Relaxed structures: Pm-3m Ca3BiN(110) on P63mc CdSe(11-20)

3 cells of Ca3BiN(110) on 2 of CdSe(11-20), with [1-10] along [0001]; the film is strained by +2.5% and +2.2% in the plane and −0.8% along its normal. The learned potential PET-MAD placed the film on the substrate, for up to three pairs of terminations. DFT then relaxed up to 6 Å on each side of the interface, with the rest of the substrate held and the rest of the film rigid, and the same atoms of each slab alone.

The interface (21 Bi, 63 Ca, 44 Cd, 21 N and 44 Se atoms), relaxed in r2SCAN+rVV10:
193
Lattice="7.0487 0 0 0 14.9942 0 0 0 60.48" pbc="T T F"
Se 0.739 2.359 7.025
Se 4.264 5.131 7.026
Se 0.739 9.856 7.025
Se 4.264 12.628 7.026
Cd 3.142 2.926 7.722
Cd 6.669 4.565 7.72
Cd 3.142 10.423 7.722
Cd 6.669 12.062 7.72
Cd 7.027 1.241 9.267
Cd 3.5 6.252 9.266
Cd 7.027 8.738 9.267
Cd 3.5 13.749 9.266
Se 4.348 1.275 9.361
Se 0.823 6.218 9.36
Se 4.348 8.772 9.361
Se 0.823 13.715 9.36
Se 0.837 2.482 11.475
Cd 3.493 2.511 11.541
Se 4.361 5.013 11.476
Cd 7.017 4.984 11.542
Se 0.837 9.98 11.475
Cd 3.493 10.008 11.541
Se 4.361 12.511 11.476
Cd 7.017 12.481 11.542
Se 4.394 1.25 13.662
Cd 7.047 1.25 13.662
Se 0.87 6.248 13.662
Cd 3.523 6.248 13.662
Se 4.394 8.747 13.662
Cd 7.047 8.747 13.662
Se 0.87 13.745 13.662
Cd 3.523 13.745 13.662
Se 0.87 2.499 15.826
Cd 3.523 2.499 15.826
Se 4.394 4.998 15.826
Cd 7.047 4.998 15.826
Se 0.87 9.996 15.826
Cd 3.523 9.996 15.826
Se 4.394 12.495 15.826
Cd 7.047 12.495 15.826
Se 4.394 1.25 17.99
Cd 7.047 1.25 17.99
Se 0.87 6.248 17.99
Cd 3.523 6.248 17.99
Se 4.394 8.747 17.99
Cd 7.047 8.747 17.99
Se 0.87 13.745 17.99
Cd 3.523 13.745 17.99
Se 0.87 2.499 20.154
Cd 3.523 2.499 20.154
Se 4.394 4.998 20.154
Cd 7.047 4.998 20.154
Se 0.87 9.996 20.154
Cd 3.523 9.996 20.154
Se 4.394 12.495 20.154
Cd 7.047 12.495 20.154
Se 4.394 1.25 22.319
Cd 7.047 1.25 22.319
Se 0.87 6.248 22.319
Cd 3.523 6.248 22.319
Se 4.394 8.747 22.319
Cd 7.047 8.747 22.319
Se 0.87 13.745 22.319
Cd 3.523 13.745 22.319
Se 0.919 2.766 24.245
Cd 3.557 2.675 24.427
Cd 0.011 12.325 24.389
Se 4.413 12.345 24.418
Se 0.915 9.863 24.516
Se 4.392 5.195 24.559
Cd 7.046 5.229 24.63
Cd 3.575 9.796 24.583
Cd 6.89 1.197 26.024
Cd 3.61 14.106 26.201
Se 0.977 13.84 26.297
Se 4.381 1.509 26.608
Cd 3.403 6.117 26.843
Cd 7.045 8.966 26.832
Se 0.774 6.375 26.925
Se 4.366 8.792 27.003
Cd 3.232 11.082 27.827
Se 0.912 2.2 28.2
Se 4.51 13.228 28.603
Se 4.433 4.587 28.705
Se 0.913 10.543 28.707
Cd 0.378 13.291 28.776
Cd 0.17 4.585 28.858
Ca 5.199 1.76 29.598
Ca 5.298 6.851 30.224
Ca 5.56 11.254 30.396
Cd 1.851 1.501 30.45
N 3.744 1.548 31.509
Ca 3.522 4.326 31.52
Ca 3.629 13.819 31.49
Bi 0.175 14.105 31.568
Bi 0.113 4.096 31.753
N 3.75 6.677 31.838
Ca 3.331 9.069 31.807
N 3.814 11.462 31.847
Bi 7.009 8.981 31.971
Ca 5.436 1.591 33.228
Ca 1.768 6.573 33.29
Ca 1.779 11.558 33.271
Ca 1.97 1.579 33.467
Ca 5.326 6.63 33.541
Ca 5.302 11.421 33.605
N 0.152 1.547 35.025
Bi 3.652 4.032 35.081
Ca 0.125 4.083 35.124
N 0.135 11.603 35.139
Ca 0.124 14.051 35.118
Bi 3.662 14.081 35.052
N 0.128 6.533 35.179
Ca 0.161 9.038 35.186
Bi 3.583 9.055 35.201
Ca 1.893 1.561 36.822
Ca 5.418 1.561 36.822
Ca 1.893 6.559 36.822
Ca 5.418 6.559 36.822
Ca 1.893 11.558 36.822
Ca 5.418 11.558 36.822
N 3.656 1.561 38.532
Bi 0.131 4.061 38.532
Ca 3.656 4.061 38.532
N 3.656 6.559 38.532
Bi 0.131 9.059 38.532
Ca 3.656 9.059 38.532
N 3.656 11.558 38.532
Bi 0.131 14.057 38.532
Ca 3.656 14.057 38.532
Ca 1.893 1.561 40.242
Ca 5.418 1.561 40.242
Ca 1.893 6.559 40.242
Ca 5.418 6.559 40.242
Ca 1.893 11.558 40.242
Ca 5.418 11.558 40.242
N 0.131 1.561 41.952
Ca 0.131 4.061 41.952
Bi 3.656 4.061 41.952
N 0.131 6.559 41.952
Ca 0.131 9.059 41.952
Bi 3.656 9.059 41.952
N 0.131 11.558 41.952
Ca 0.131 14.057 41.952
Bi 3.656 14.057 41.952
Ca 1.893 1.561 43.662
Ca 5.418 1.561 43.662
Ca 1.893 6.559 43.662
Ca 5.418 6.559 43.662
Ca 1.893 11.558 43.662
Ca 5.418 11.558 43.662
N 3.656 1.561 45.372
Bi 0.131 4.061 45.372
Ca 3.656 4.061 45.372
N 3.656 6.559 45.372
Bi 0.131 9.059 45.372
Ca 3.656 9.059 45.372
N 3.656 11.558 45.372
Bi 0.131 14.057 45.372
Ca 3.656 14.057 45.372
Ca 1.893 1.561 47.082
Ca 5.418 1.561 47.082
Ca 1.893 6.559 47.082
Ca 5.418 6.559 47.082
Ca 1.893 11.558 47.082
Ca 5.418 11.558 47.082
N 0.135 1.562 48.757
Ca 0.154 4.064 48.777
Bi 3.591 4.063 48.751
N 0.135 6.56 48.757
Ca 0.154 9.062 48.777
Bi 3.591 9.062 48.751
N 0.135 11.558 48.757
Ca 0.154 14.06 48.777
Bi 3.591 14.06 48.751
Ca 5.323 1.562 50.319
Ca 5.323 6.56 50.319
Ca 5.323 11.558 50.319
Ca 1.761 1.563 50.686
Ca 1.761 6.562 50.686
Ca 1.761 11.56 50.686
N 3.802 1.562 52.122
Ca 3.521 4.065 52.132
N 3.802 6.561 52.122
Ca 3.521 9.063 52.132
N 3.802 11.559 52.122
Ca 3.521 14.062 52.132
Bi 0.015 4.066 52.195
Bi 0.015 9.064 52.195
Bi 0.015 14.062 52.195
Ca 5.525 1.567 53.495
Ca 5.525 6.565 53.495
Ca 5.525 11.563 53.495

The strained slab of Pm-3m Ca3BiN(110) alone (21 Bi, 63 Ca and 21 N atoms), relaxed in r2SCAN+rVV10:
105
Lattice="7.0487 0 0 0 14.9942 0 0 0 38.4" pbc="T T F"
Ca 5.543 1.572 7.656
Ca 5.544 6.57 7.657
Ca 5.544 11.568 7.656
Bi 7.047 4.071 8.945
Bi 7.047 9.069 8.945
Bi 7.047 14.068 8.945
N 3.806 1.57 9.017
Ca 3.525 4.072 9.02
N 3.806 6.569 9.017
Ca 3.523 9.07 9.018
N 3.806 11.566 9.016
Ca 3.525 14.067 9.019
Ca 1.748 1.572 10.454
Ca 1.748 6.569 10.455
Ca 1.747 11.568 10.456
Ca 5.31 1.571 10.824
Ca 5.31 6.57 10.824
Ca 5.31 11.566 10.824
N 0.12 1.57 12.366
Ca 0.143 4.07 12.37
Bi 3.589 4.07 12.376
N 0.121 6.569 12.366
Ca 0.144 9.068 12.371
Bi 3.589 9.068 12.376
N 0.121 11.566 12.365
Ca 0.142 14.066 12.37
Bi 3.589 14.066 12.376
Ca 1.889 1.57 14.07
Ca 5.413 1.57 14.07
Ca 1.889 6.568 14.07
Ca 5.413 6.568 14.07
Ca 1.889 11.566 14.07
Ca 5.413 11.566 14.07
N 3.651 1.57 15.78
Bi 0.126 4.069 15.78
Ca 3.651 4.069 15.78
N 3.651 6.568 15.78
Bi 0.126 9.067 15.78
Ca 3.651 9.067 15.78
N 3.651 11.566 15.78
Bi 0.126 14.065 15.78
Ca 3.651 14.065 15.78
Ca 1.889 1.57 17.49
Ca 5.413 1.57 17.49
Ca 1.889 6.568 17.49
Ca 5.413 6.568 17.49
Ca 1.889 11.566 17.49
Ca 5.413 11.566 17.49
N 0.126 1.57 19.2
Ca 0.126 4.069 19.2
Bi 3.651 4.069 19.2
N 0.126 6.568 19.2
Ca 0.126 9.067 19.2
Bi 3.651 9.067 19.2
N 0.126 11.566 19.2
Ca 0.126 14.065 19.2
Bi 3.651 14.065 19.2
Ca 1.889 1.57 20.91
Ca 5.413 1.57 20.91
Ca 1.889 6.568 20.91
Ca 5.413 6.568 20.91
Ca 1.889 11.566 20.91
Ca 5.413 11.566 20.91
N 3.651 1.57 22.62
Bi 0.126 4.069 22.62
Ca 3.651 4.069 22.62
N 3.651 6.568 22.62
Bi 0.126 9.067 22.62
Ca 3.651 9.067 22.62
N 3.651 11.566 22.62
Bi 0.126 14.065 22.62
Ca 3.651 14.065 22.62
Ca 1.889 1.57 24.33
Ca 5.413 1.57 24.33
Ca 1.889 6.568 24.33
Ca 5.413 6.568 24.33
Ca 1.889 11.566 24.33
Ca 5.413 11.566 24.33
N 0.13 1.57 26.006
Ca 0.149 4.072 26.025
Bi 3.586 4.072 25.999
N 0.13 6.568 26.006
Ca 0.149 9.07 26.025
Bi 3.586 9.07 25.999
N 0.13 11.566 26.006
Ca 0.149 14.068 26.025
Bi 3.586 14.068 25.999
Ca 5.318 1.57 27.567
Ca 5.318 6.568 27.567
Ca 5.318 11.566 27.567
Ca 1.756 1.572 27.935
Ca 1.756 6.57 27.935
Ca 1.756 11.568 27.935
N 3.797 1.571 29.37
Bi 0.01 4.074 29.444
Ca 3.516 4.074 29.38
N 3.797 6.569 29.37
Bi 0.01 9.073 29.444
Ca 3.516 9.072 29.38
N 3.797 11.567 29.37
Bi 0.01 14.071 29.444
Ca 3.516 14.07 29.38
Ca 5.521 1.575 30.743
Ca 5.521 6.574 30.743
Ca 5.521 11.572 30.743
